Relaxed structures: Fm-3m NaCl(100) on F-43m BN(100)

4 cells of NaCl(100) on 10 of BN(100), with [01-1] along [02-1]; the film is strained by +2.8% and +2.8% in the plane and −0.9% along its normal. The learned potential PET-MAD placed the film on the substrate, for up to three pairs of terminations. DFT then relaxed up to 6 Å on each side of the interface, with the rest of the substrate held and the rest of the film rigid, and the same atoms of each slab alone.

The interface (80 B, 28 Cl, 80 N and 28 Na atoms), relaxed in r2SCAN+rVV10:
216
Lattice="-2.5531 7.6592 0 -7.6592 -2.5531 0 0 0 46.08" pbc="T T F"
B -5.109 0.002 6.766
B -0.003 0.002 6.766
B -7.662 2.555 6.766
B -2.556 2.555 6.766
B -5.109 5.108 6.766
N -5.107 -1.267 7.147
N -7.66 1.286 7.147
N -2.554 1.286 7.147
N -5.107 3.839 7.147
N -2.554 6.392 7.147
N -7.661 -1.284 7.15
N -5.107 1.27 7.15
N -7.661 3.823 7.15
N -2.554 3.823 7.15
N -5.107 6.376 7.15
B -6.383 -1.276 8.055
B -3.828 -1.276 8.055
B -6.382 1.277 8.055
B -3.83 1.277 8.055
B -1.276 1.277 8.055
B -8.935 3.831 8.055
B -6.383 3.83 8.055
B -3.828 3.83 8.055
B -1.277 3.83 8.055
B -3.83 6.383 8.055
N -6.395 0 8.962
N -3.817 0 8.962
N -1.289 0 8.962
N -8.948 2.553 8.962
N -6.37 2.553 8.962
N -3.842 2.553 8.962
N -1.264 2.553 8.962
N -8.923 5.106 8.962
N -6.395 5.106 8.962
N -3.817 5.106 8.962
B -7.658 0.001 9.869
B -5.106 0 9.869
B -2.552 0.001 9.869
B 0 0 9.869
B -7.659 2.553 9.869
B -5.105 2.554 9.869
B -2.553 2.553 9.869
B -7.658 5.107 9.869
B -5.106 5.106 9.869
B -2.552 5.107 9.869
N -7.659 -1.276 10.759
N -5.106 -1.276 10.759
N -7.659 1.276 10.759
N -5.106 1.277 10.759
N -2.553 1.276 10.759
N -7.659 3.83 10.759
N -5.106 3.83 10.759
N -2.553 3.83 10.759
N -5.106 6.383 10.759
N -2.553 6.383 10.759
B -6.383 -1.276 11.661
B -3.83 -1.276 11.661
B -6.383 1.276 11.661
B -3.83 1.276 11.661
B -1.276 1.277 11.661
B -8.936 3.83 11.661
B -6.383 3.83 11.661
B -3.83 3.83 11.661
B -1.276 3.83 11.661
B -3.83 6.383 11.661
N -6.383 0 12.564
N -3.83 0 12.564
N -1.276 0 12.564
N -8.936 2.553 12.564
N -6.383 2.553 12.564
N -3.83 2.553 12.564
N -1.276 2.553 12.564
N -8.936 5.106 12.564
N -6.383 5.106 12.564
N -3.83 5.106 12.564
B -7.659 0 13.466
B -5.106 0 13.466
B -2.553 0 13.466
B 0 0 13.466
B -7.659 2.553 13.466
B -5.106 2.553 13.466
B -2.553 2.553 13.466
B -7.659 5.106 13.466
B -5.106 5.106 13.466
B -2.553 5.106 13.466
N -7.659 -1.276 14.369
N -5.106 -1.276 14.369
N -7.659 1.276 14.369
N -5.106 1.277 14.369
N -2.553 1.276 14.369
N -7.659 3.83 14.369
N -5.106 3.83 14.369
N -2.553 3.83 14.369
N -5.106 6.383 14.369
N -2.553 6.383 14.369
B -6.383 -1.276 15.272
B -3.83 -1.276 15.272
B -6.383 1.276 15.272
B -3.83 1.276 15.272
B -1.276 1.277 15.272
B -8.936 3.83 15.272
B -6.383 3.83 15.272
B -3.83 3.83 15.272
B -1.276 3.83 15.272
B -3.83 6.383 15.272
N -6.383 0 16.174
N -3.83 0 16.174
N -1.276 0 16.174
N -8.936 2.553 16.174
N -6.383 2.553 16.174
N -3.83 2.553 16.174
N -1.276 2.553 16.174
N -8.936 5.106 16.174
N -6.383 5.106 16.174
N -3.83 5.106 16.174
B -7.657 -2.553 17.074
B -7.655 0.003 17.075
B -5.108 0.003 17.078
B -2.555 0.001 17.074
B -7.659 2.554 17.073
B -5.106 2.552 17.08
B -2.557 2.554 17.073
B -7.658 5.103 17.078
B -5.104 5.098 17.075
B -2.555 5.102 17.079
N -7.653 -1.29 17.976
N -5.106 -1.262 17.98
N -7.658 1.294 17.977
N -5.111 1.263 17.979
N -2.558 1.291 17.97
N -7.656 3.813 17.976
N -5.102 3.838 17.974
N -2.559 3.817 17.982
N -5.101 6.366 17.976
N -2.548 6.394 17.985
B -6.38 -1.277 18.898
B -6.38 1.31 18.903
B -3.844 1.303 18.898
B -1.28 1.281 18.868
B -8.921 3.833 18.891
B -6.364 3.801 18.893
B -3.849 3.787 18.908
B -1.281 3.826 18.876
B -6.378 6.372 18.881
B -3.824 6.381 18.891
N -6.403 -0.002 19.823
N -3.824 -0.003 19.796
N -1.283 0.007 19.781
N -3.879 2.547 19.803
N -1.277 2.55 19.758
N -8.942 2.556 19.805
N -6.354 2.561 19.796
N -8.902 5.105 19.81
N -6.374 5.097 19.774
N -3.821 5.098 19.828
B -2.553 -0.001 20.148
B -7.683 0.016 20.172
B -7.628 5.128 20.198
B -2.548 5.099 20.188
B -5.12 2.474 20.409
Cl -5.192 2.101 22.401
Na -8.058 3.153 22.496
Na -4.302 4.76 22.565
Na -6.706 -0.772 22.858
Na -2.734 0.78 22.935
Cl -1.438 3.229 22.937
Cl -6.804 5.81 22.912
Cl -2.87 7.011 22.943
Cl -4.191 4.479 25.543
Cl -6.689 -0.565 25.607
Cl -2.924 0.702 25.614
Cl -7.946 3.219 25.561
Na -1.609 3.277 25.611
Na -6.726 5.758 25.624
Na -2.863 7.014 25.624
Na -5.453 1.984 25.656
Na -6.746 -0.602 28.363
Na -2.916 0.675 28.363
Cl -5.47 1.951 28.363
Na -8.023 3.228 28.363
Cl -1.64 3.228 28.363
Na -4.193 4.504 28.363
Cl -6.746 5.781 28.363
Cl -2.917 7.057 28.363
Cl -6.746 -0.602 31.113
Cl -2.916 0.675 31.113
Na -5.47 1.951 31.113
Cl -8.023 3.228 31.113
Na -1.64 3.228 31.113
Cl -4.193 4.504 31.113
Na -6.746 5.781 31.113
Na -2.917 7.057 31.113
Na -6.746 -0.602 33.863
Na -2.916 0.675 33.863
Cl -5.47 1.951 33.863
Na -8.023 3.228 33.863
Cl -1.64 3.228 33.863
Na -4.193 4.504 33.863
Cl -6.746 5.781 33.863
Cl -2.917 7.057 33.863
Cl -6.746 -0.604 36.604
Cl -2.917 0.672 36.604
Na -5.456 1.956 36.634
Cl -8.023 3.225 36.604
Na -1.627 3.232 36.634
Cl -4.193 4.502 36.604
Na -6.733 5.785 36.634
Na -2.903 7.062 36.634
Na -6.741 -0.604 39.315
Na -2.912 0.673 39.315
Na -8.018 3.226 39.315
Na -4.188 4.502 39.315
Cl -5.467 1.947 39.417
Cl -1.637 3.224 39.417
Cl -6.743 5.777 39.417
Cl -2.914 7.053 39.417

The strained slab of Fm-3m NaCl(100) alone (28 Cl and 28 Na atoms), relaxed in r2SCAN+rVV10:
56
Lattice="-2.5531 7.6592 0 -7.6592 -2.5531 0 0 0 30.24" pbc="T T F"
Cl -5.742 1.906 6.816
Cl -1.914 3.176 6.819
Cl -7.012 5.738 6.82
Cl -3.181 7.012 6.822
Na -7.009 -0.652 6.924
Na -3.177 0.637 6.913
Na -8.289 3.187 6.923
Na -4.459 4.457 6.921
Cl -7.019 -0.646 9.628
Cl -3.192 0.632 9.63
Na -5.739 1.906 9.595
Cl -8.294 3.185 9.628
Na -1.911 3.182 9.593
Cl -4.466 4.462 9.628
Na -7.013 5.739 9.594
Na -3.187 7.013 9.595
Na -7.02 -0.641 12.37
Na -3.191 0.635 12.37
Cl -5.744 1.912 12.37
Na -8.297 3.188 12.37
Cl -1.914 3.188 12.37
Na -4.467 4.465 12.37
Cl -7.02 5.742 12.37
Cl -3.191 7.018 12.37
Cl -7.02 -0.641 15.12
Cl -3.191 0.635 15.12
Na -5.744 1.912 15.12
Cl -8.297 3.188 15.12
Na -1.914 3.188 15.12
Cl -4.467 4.465 15.12
Na -7.02 5.742 15.12
Na -3.191 7.018 15.12
Na -7.02 -0.641 17.87
Na -3.191 0.635 17.87
Cl -5.744 1.912 17.87
Na -8.297 3.188 17.87
Cl -1.914 3.188 17.87
Na -4.467 4.465 17.87
Cl -7.02 5.742 17.87
Cl -3.191 7.018 17.87
Cl -7.02 -0.644 20.612
Cl -3.191 0.633 20.612
Na -5.73 1.917 20.641
Cl -8.297 3.186 20.612
Na -1.901 3.193 20.641
Cl -4.467 4.463 20.612
Na -7.007 5.746 20.641
Na -3.177 7.023 20.641
Na -7.015 -0.643 23.322
Na -3.186 0.633 23.322
Na -8.292 3.186 23.322
Na -4.462 4.463 23.322
Cl -5.741 1.908 23.424
Cl -1.911 3.184 23.424
Cl -7.017 5.737 23.424
Cl -3.188 7.014 23.424
